Relaxed surfaces of Cd2Al2O5 (Ima2)

Miller indices refer to the conventional cell with roughly a = 14.3 Å, b = 5.4 Å, c = 5.2 Å. A slab's termination, or an adsorbate's site, needn't be the most stable one. Unless it was free, the lattice is the bulk crystal's, which may come from another functional.

A (301) slab (12 Al, 12 Cd and 30 O atoms), relaxed in r2SCAN with the first 23 atoms held:
54
Lattice="5.4045 0 0 -2.7023 10.5689 0 0 0 25.6956" pbc="T T F"
O 1.372 7.216 10.68
Cd -0.113 8.97 10.807
O -2.276 9.414 10.986
Al 0 6.028 11.342
O 2.276 2.839 11.527
O 3.509 0.256 11.766
Cd 0.113 2.954 11.991
O 4.074 4.843 12.001
O 1.33 5.212 12.424
Al 2.348 10.136 12.366
Cd 2.815 6.966 12.552
O -0.426 7.41 12.731
Al 2.702 4.024 13.087
O 0.426 0.835 13.271
O 1.896 8.822 13.511
Cd 2.59 0.951 13.736
O 4.032 2.84 13.745
Al 0.354 8.132 14.111
O 1.372 3.209 14.169
Cd -0.113 4.962 14.297
O 3.128 5.406 14.475
Al 0 2.02 14.831
O -0.426 9.4 15.016
O 3.473 0.438 7
Cd 2.65 2.397 7.415
O 0.534 2.628 7.629
Cd -0.001 0.563 8.188
Al -0.027 9.993 8.174
O 3.529 4.158 8.279
O -1.56 9.08 8.307
Cd 0.091 6.827 8.558
O 1.193 8.778 8.681
Al -0.341 3.518 8.847
O 2.283 0.691 9.374
O 0.423 4.918 9.67
Al 2.699 8.262 9.683
O 4.631 2.211 10.016
O -1.456 6.935 10.063
Cd 2.633 4.842 10.182
Al 3.095 1.57 10.646
O 0.778 6.79 15.173
O 4.217 0.731 15.532
Cd 2.759 9.51 15.753
O 1.52 1.244 15.925
Al 2.337 6.228 15.854
Cd 2.776 3.107 16.066
O -0.448 3.336 16.23
Al 0.05 10.564 16.304
O 3.099 7.617 16.51
O 1.835 4.866 16.896
Al 0.18 4.583 17.266
Cd -0.408 7.693 17.726
O 0.258 9.642 17.703
O -0.69 5.688 18.138

A (211) slab (16 Al, 16 Cd and 40 O atoms), relaxed in r2SCAN with the first 28 atoms held:
72
Lattice="7.5792 0 0 -0.0642 7.9075 0 0 0 27.5444" pbc="T T F"
Al 5.822 1.948 11.487
O 5.52 3.663 11.507
Cd 3.664 7.449 11.842
O 7.563 1.742 11.864
O 2.338 3.377 12.031
Cd 0.035 7.374 11.981
O 0.064 4.939 12.664
Al 1.943 5.192 12.787
Al 5.732 5.192 12.787
O 4.923 1.2 12.856
O 3.854 5.432 12.933
O 1.73 7.095 13.38
Cd 3.728 2.95 13.703
Cd 0.099 2.874 13.841
O 6.127 6.809 13.905
O 5.751 4.045 14.301
Al 5.381 0.37 14.377
O 1.962 4.538 14.57
Al 2.097 0.132 14.813
O 1.794 1.848 14.832
Cd 7.517 5.634 15.168
O 3.773 7.834 15.189
Cd 3.888 5.558 15.307
O 6.192 1.562 15.357
O 3.918 3.123 15.99
Al 2.007 3.376 16.113
Al 5.796 3.376 16.113
O 1.134 7.292 16.182
O 5.577 1.858 7.119
O 1.282 4.285 7.129
Cd 3.897 0.435 7.238
O 1.893 1.289 7.33
Cd 7.424 0.75 7.438
Cd 7.149 5.366 7.41
O 5.784 7.07 7.647
Al 1.89 2.956 8.045
Al 5.213 2.689 8.587
O 3.502 3.015 8.771
O 5.865 4.282 8.874
O 3.649 7 9.187
O 0.262 7.021 9.282
Al 5.488 7.295 9.414
O 0.899 2.879 9.535
Al 1.952 7.136 9.741
O 5.539 1.246 9.866
Cd 3.842 4.613 10.266
Cd 7.469 4.696 10.311
O 2.197 0.643 10.795
Al 1.5 2.211 11.014
O 2.003 5.8 10.965
O 5.695 6.527 11.075
O 0.128 3.536 16.343
O 5.637 5.262 16.637
Cd 0.044 1.135 16.875
Cd 3.985 1.122 17.061
O 2.392 4.957 17.328
O 2.04 2.057 17.485
Al 1.572 6.453 17.763
O 5.648 2.764 17.97
O 5.614 7.885 17.976
Al 5.929 6.132 18.128
O 0.057 5.95 18.492
Cd 0.407 3.823 18.745
O 2.313 7.683 18.846
Cd 3.797 3.815 18.954
Al 5.92 1.402 19.098
Al 1.803 1.472 19.17
O 0.054 1.399 19.287
O 4.966 5.536 19.474
O 2.091 3.009 19.959
O 4.625 1.361 20.225
Cd 4.067 7.259 20.199
